Relaxed structures from a DFT study of LiTaO3 (R3c); LiNbO3-type structure, in uniaxial strain normal to (11-20)

They can include metastable forms, forms that only their symmetry keeps from distorting, and reference structures, such as a clean host or a free molecule. Many lattices were held, and may come from another functional.

The crystal (LiTaO3), relaxed in r2SCAN with its uniaxial tensile strain held at 1.2% and no other strain:
{"group": "Cc", "cell": {"a": 8.895, "b": 5.197, "c": 5.472, "beta": 122.81}, "sites": [["Li", "4a", 0.0295, 0.2503, 0.8371], ["O", "4a", 0.1687, 0.0535, 0.697], ["O", "4a", 0.2909, 0.4319, 0.1958], ["O", "4a", 0.4871, 0.1281, 0.6953], ["Ta", "4a", 0.2448, 0.251, 0.4878]]}

The crystal (LiTaO3), relaxed in r2SCAN with its uniaxial tensile strain held at 3% and no other strain:
{"group": "Cc", "cell": {"a": 8.895, "b": 5.29, "c": 5.472, "beta": 122.81}, "sites": [["Li", "4a", 0.0297, 0.2498, 0.8372], ["O", "4a", 0.1715, 0.0524, 0.6986], ["O", "4a", 0.2892, 0.4355, 0.1953], ["O", "4a", 0.4871, 0.1334, 0.6933], ["Ta", "4a", 0.2435, 0.2525, 0.4886]]}

The crystal (LiTaO3), relaxed in r2SCAN with its uniaxial tensile strain held at 6% and no other strain:
{"group": "Cc", "cell": {"a": 8.895, "b": 5.444, "c": 5.472, "beta": 122.81}, "sites": [["Li", "4a", 0.0302, 0.2448, 0.8396], ["O", "4a", 0.1759, 0.0507, 0.6998], ["O", "4a", 0.2862, 0.4414, 0.1945], ["O", "4a", 0.4871, 0.1436, 0.6891], ["Ta", "4a", 0.2416, 0.2549, 0.4901]]}

The crystal (LiTaO3), relaxed in r2SCAN with its uniaxial tensile strain held at 9% and no other strain:
{"group": "Cc", "cell": {"a": 8.895, "b": 5.598, "c": 5.472, "beta": 122.81}, "sites": [["Li", "4a", 0.0342, 0.2129, 0.8533], ["O", "4a", 0.1788, 0.051, 0.6985], ["O", "4a", 0.2818, 0.4469, 0.1916], ["O", "4a", 0.4864, 0.1616, 0.6785], ["Ta", "4a", 0.2397, 0.2591, 0.4911]]}

The crystal (LiTaO3), relaxed in r2SCAN with its uniaxial tensile strain held at 7.5% and no other strain:
{"group": "Cc", "cell": {"a": 8.895, "b": 5.521, "c": 5.472, "beta": 122.81}, "sites": [["Li", "4a", 0.032, 0.2318, 0.8453], ["O", "4a", 0.1774, 0.0508, 0.6995], ["O", "4a", 0.2842, 0.4441, 0.1931], ["O", "4a", 0.4868, 0.1517, 0.6843], ["Ta", "4a", 0.2407, 0.2568, 0.4909]]}

The crystal (LiTaO3), relaxed in r2SCAN with its uniaxial tensile strain held at 15% and no other strain:
{"group": "Cc", "cell": {"a": 8.895, "b": 5.906, "c": 5.472, "beta": 122.81}, "sites": [["Li", "4a", 0.0327, 0.1651, 0.861], ["O", "4a", 0.1855, 0.0586, 0.6993], ["O", "4a", 0.2766, 0.4607, 0.1942], ["O", "4a", 0.4875, 0.191, 0.6637], ["Ta", "4a", 0.2387, 0.266, 0.4948]]}

The crystal (LiTaO3), relaxed in r2SCAN with its uniaxial tensile strain held at 12% and no other strain:
{"group": "Cc", "cell": {"a": 8.895, "b": 5.752, "c": 5.472, "beta": 122.81}, "sites": [["Li", "4a", 0.0332, 0.1854, 0.8588], ["O", "4a", 0.1827, 0.0538, 0.6989], ["O", "4a", 0.2792, 0.4538, 0.1924], ["O", "4a", 0.4869, 0.1776, 0.6702], ["Ta", "4a", 0.2389, 0.2627, 0.4927]]}

The crystal (LiTaO3), relaxed in r2SCAN with its uniaxial tensile strain held at 18% and no other strain:
{"group": "Cc", "cell": {"a": 8.895, "b": 6.06, "c": 5.472, "beta": 122.81}, "sites": [["Li", "4a", 0.0324, 0.1491, 0.8616], ["O", "4a", 0.1863, 0.0655, 0.6976], ["O", "4a", 0.2754, 0.4667, 0.1977], ["O", "4a", 0.4881, 0.2002, 0.6587], ["Ta", "4a", 0.2388, 0.2701, 0.4973]]}

The crystal (LiTaO3), relaxed in r2SCAN with its uniaxial tensile strain held at 8.13% and no other strain:
{"group": "Cc", "cell": {"a": 8.895, "b": 5.553, "c": 5.472, "beta": 122.81}, "sites": [["Li", "4a", 0.0325, 0.2242, 0.8486], ["O", "4a", 0.178, 0.0506, 0.699], ["O", "4a", 0.2834, 0.4454, 0.1926], ["O", "4a", 0.4867, 0.1555, 0.6819], ["Ta", "4a", 0.2403, 0.2577, 0.4909]]}

The crystal (LiTaO3), relaxed in PBEsol with its uniaxial tensile strain held at 1.2% and no other strain:
{"group": "Cc", "cell": {"a": 8.907, "b": 5.204, "c": 5.468, "beta": 122.88}, "sites": [["Li", "4a", 0.0287, 0.2501, 0.835], ["O", "4a", 0.1696, 0.0525, 0.6976], ["O", "4a", 0.2907, 0.4327, 0.1971], ["O", "4a", 0.4875, 0.1291, 0.6963], ["Ta", "4a", 0.2446, 0.251, 0.487]]}

The crystal (LiTaO3), relaxed in PBEsol with its uniaxial tensile strain held at 3% and no other strain:
{"group": "Cc", "cell": {"a": 8.907, "b": 5.297, "c": 5.468, "beta": 122.88}, "sites": [["Li", "4a", 0.0283, 0.2502, 0.8338], ["O", "4a", 0.1728, 0.0516, 0.7], ["O", "4a", 0.2891, 0.4362, 0.1969], ["O", "4a", 0.4875, 0.1344, 0.6945], ["Ta", "4a", 0.2433, 0.2524, 0.4878]]}

The crystal (LiTaO3), relaxed in PBEsol with its uniaxial tensile strain held at 6% and no other strain:
{"group": "Cc", "cell": {"a": 8.907, "b": 5.451, "c": 5.468, "beta": 122.88}, "sites": [["Li", "4a", 0.0306, 0.242, 0.8412], ["O", "4a", 0.1767, 0.0497, 0.6998], ["O", "4a", 0.2854, 0.4421, 0.1951], ["O", "4a", 0.4871, 0.1458, 0.6879], ["Ta", "4a", 0.2412, 0.2551, 0.489]]}

The crystal (LiTaO3), relaxed in PBEsol with its uniaxial tensile strain held at 7.5% and no other strain:
{"group": "Cc", "cell": {"a": 8.907, "b": 5.528, "c": 5.468, "beta": 122.88}, "sites": [["Li", "4a", 0.0328, 0.2266, 0.8472], ["O", "4a", 0.1783, 0.0491, 0.6997], ["O", "4a", 0.2831, 0.4449, 0.1935], ["O", "4a", 0.4866, 0.1542, 0.6833], ["Ta", "4a", 0.2401, 0.2568, 0.4894]]}

The crystal (LiTaO3), relaxed in PBEsol with its uniaxial tensile strain held at 12% and no other strain:
{"group": "Cc", "cell": {"a": 8.907, "b": 5.76, "c": 5.468, "beta": 122.88}, "sites": [["Li", "4a", 0.0328, 0.1807, 0.858], ["O", "4a", 0.1842, 0.0521, 0.6999], ["O", "4a", 0.2783, 0.4555, 0.1941], ["O", "4a", 0.487, 0.18, 0.6693], ["Ta", "4a", 0.2387, 0.2624, 0.4917]]}

The crystal (LiTaO3), relaxed in PBEsol with its uniaxial tensile strain held at 15% and no other strain:
{"group": "Cc", "cell": {"a": 8.907, "b": 5.914, "c": 5.468, "beta": 122.88}, "sites": [["Li", "4a", 0.0303, 0.1597, 0.8575], ["O", "4a", 0.1876, 0.0557, 0.7007], ["O", "4a", 0.2762, 0.4649, 0.1982], ["O", "4a", 0.4881, 0.1931, 0.6627], ["Ta", "4a", 0.2388, 0.2645, 0.4939]]}

The crystal (LiTaO3), relaxed in PBEsol with its uniaxial tensile strain held at 9% and no other strain:
{"group": "Cc", "cell": {"a": 8.907, "b": 5.605, "c": 5.468, "beta": 122.88}, "sites": [["Li", "4a", 0.0335, 0.209, 0.853], ["O", "4a", 0.1803, 0.0493, 0.6994], ["O", "4a", 0.2812, 0.448, 0.1928], ["O", "4a", 0.4866, 0.1638, 0.678], ["Ta", "4a", 0.2394, 0.2589, 0.4899]]}

The crystal (LiTaO3), relaxed in PBEsol with its uniaxial tensile strain held at 18% and no other strain:
{"group": "Cc", "cell": {"a": 8.907, "b": 6.068, "c": 5.468, "beta": 122.88}, "sites": [["Li", "4a", 0.0285, 0.1417, 0.8571], ["O", "4a", 0.1896, 0.0606, 0.6995], ["O", "4a", 0.2745, 0.4732, 0.2031], ["O", "4a", 0.4891, 0.2039, 0.6572], ["Ta", "4a", 0.2392, 0.2672, 0.4961]]}

The crystal (LiTaO3), relaxed in RPBE with its uniaxial tensile strain held at 1.2% and no other strain:
{"group": "Cc", "cell": {"a": 9.089, "b": 5.31, "c": 5.576, "beta": 122.91}, "sites": [["Li", "4a", 0.0293, 0.2501, 0.8376], ["O", "4a", 0.1728, 0.0522, 0.6964], ["O", "4a", 0.2872, 0.4369, 0.1941], ["O", "4a", 0.4859, 0.1363, 0.6939], ["Ta", "4a", 0.2457, 0.2512, 0.491]]}

The crystal (LiTaO3), relaxed in RPBE with its uniaxial tensile strain held at 3% and no other strain:
{"group": "Cc", "cell": {"a": 9.089, "b": 5.405, "c": 5.576, "beta": 122.91}, "sites": [["Li", "4a", 0.0303, 0.2485, 0.8407], ["O", "4a", 0.1754, 0.0518, 0.6973], ["O", "4a", 0.2851, 0.4401, 0.1925], ["O", "4a", 0.486, 0.1427, 0.6908], ["Ta", "4a", 0.2442, 0.253, 0.4917]]}

The crystal (LiTaO3), relaxed in RPBE with its uniaxial tensile strain held at 6% and no other strain:
{"group": "Cc", "cell": {"a": 9.089, "b": 5.562, "c": 5.576, "beta": 122.91}, "sites": [["Li", "4a", 0.0352, 0.2263, 0.8532], ["O", "4a", 0.1791, 0.052, 0.6976], ["O", "4a", 0.2798, 0.4445, 0.1876], ["O", "4a", 0.4854, 0.1596, 0.6828], ["Ta", "4a", 0.2415, 0.2571, 0.4918]]}

The crystal (LiTaO3), relaxed in RPBE with its uniaxial tensile strain held at 4.5% and no other strain:
{"group": "Cc", "cell": {"a": 9.089, "b": 5.483, "c": 5.576, "beta": 122.91}, "sites": [["Li", "4a", 0.0321, 0.2411, 0.8456], ["O", "4a", 0.1773, 0.0517, 0.6977], ["O", "4a", 0.2828, 0.4424, 0.1904], ["O", "4a", 0.4858, 0.1499, 0.6874], ["Ta", "4a", 0.2429, 0.2548, 0.4919]]}

The crystal (LiTaO3), relaxed in RPBE with its uniaxial tensile strain held at 9% and no other strain:
{"group": "Cc", "cell": {"a": 9.089, "b": 5.72, "c": 5.576, "beta": 122.91}, "sites": [["Li", "4a", 0.0348, 0.1929, 0.8611], ["O", "4a", 0.1834, 0.0552, 0.698], ["O", "4a", 0.2767, 0.4493, 0.1863], ["O", "4a", 0.486, 0.178, 0.6747], ["Ta", "4a", 0.2401, 0.2622, 0.4929]]}

The crystal (LiTaO3), relaxed in RPBE with its uniaxial tensile strain held at 15% and no other strain:
{"group": "Cc", "cell": {"a": 9.089, "b": 6.034, "c": 5.576, "beta": 122.91}, "sites": [["Li", "4a", 0.0327, 0.1506, 0.8641], ["O", "4a", 0.1883, 0.0667, 0.6983], ["O", "4a", 0.2729, 0.462, 0.1904], ["O", "4a", 0.4876, 0.2028, 0.6631], ["Ta", "4a", 0.2395, 0.2701, 0.4971]]}

The crystal (LiTaO3), relaxed in RPBE with its uniaxial tensile strain held at 13.5% and no other strain:
{"group": "Cc", "cell": {"a": 9.089, "b": 5.956, "c": 5.576, "beta": 122.91}, "sites": [["Li", "4a", 0.0329, 0.1592, 0.8637], ["O", "4a", 0.1876, 0.0631, 0.6986], ["O", "4a", 0.2737, 0.4591, 0.1891], ["O", "4a", 0.4872, 0.1976, 0.6656], ["Ta", "4a", 0.2395, 0.268, 0.496]]}

The crystal (LiTaO3), relaxed in RPBE with its uniaxial tensile strain held at 10.71% and no other strain:
{"group": "Cc", "cell": {"a": 9.089, "b": 5.809, "c": 5.576, "beta": 122.91}, "sites": [["Li", "4a", 0.034, 0.1784, 0.8627], ["O", "4a", 0.1854, 0.0576, 0.6986], ["O", "4a", 0.2754, 0.4532, 0.187], ["O", "4a", 0.4865, 0.1864, 0.6708], ["Ta", "4a", 0.2397, 0.2643, 0.4939]]}

The crystal (LiTaO3), relaxed in RPBE with its uniaxial tensile strain held at 12% and no other strain:
{"group": "Cc", "cell": {"a": 9.089, "b": 5.877, "c": 5.576, "beta": 122.91}, "sites": [["Li", "4a", 0.0331, 0.1687, 0.8629], ["O", "4a", 0.1865, 0.0599, 0.6986], ["O", "4a", 0.2748, 0.4563, 0.1883], ["O", "4a", 0.4869, 0.1916, 0.6683], ["Ta", "4a", 0.2397, 0.2659, 0.4949]]}

The crystal (LiTaO3), relaxed in RPBE with its uniaxial tensile strain held at 6.75% and no other strain:
{"group": "Cc", "cell": {"a": 9.089, "b": 5.601, "c": 5.576, "beta": 122.91}, "sites": [["Li", "4a", 0.0356, 0.2178, 0.856], ["O", "4a", 0.1802, 0.0525, 0.6975], ["O", "4a", 0.2788, 0.4454, 0.1868], ["O", "4a", 0.4854, 0.1645, 0.6806], ["Ta", "4a", 0.241, 0.2585, 0.4921]]}

The crystal (LiTaO3), relaxed in RPBE with its uniaxial tensile strain held at 7.5% and no other strain:
{"group": "Cc", "cell": {"a": 9.089, "b": 5.641, "c": 5.576, "beta": 122.91}, "sites": [["Li", "4a", 0.0348, 0.2078, 0.8582], ["O", "4a", 0.1814, 0.053, 0.6974], ["O", "4a", 0.2784, 0.4469, 0.1868], ["O", "4a", 0.4857, 0.1693, 0.6783], ["Ta", "4a", 0.2407, 0.2598, 0.4923]]}
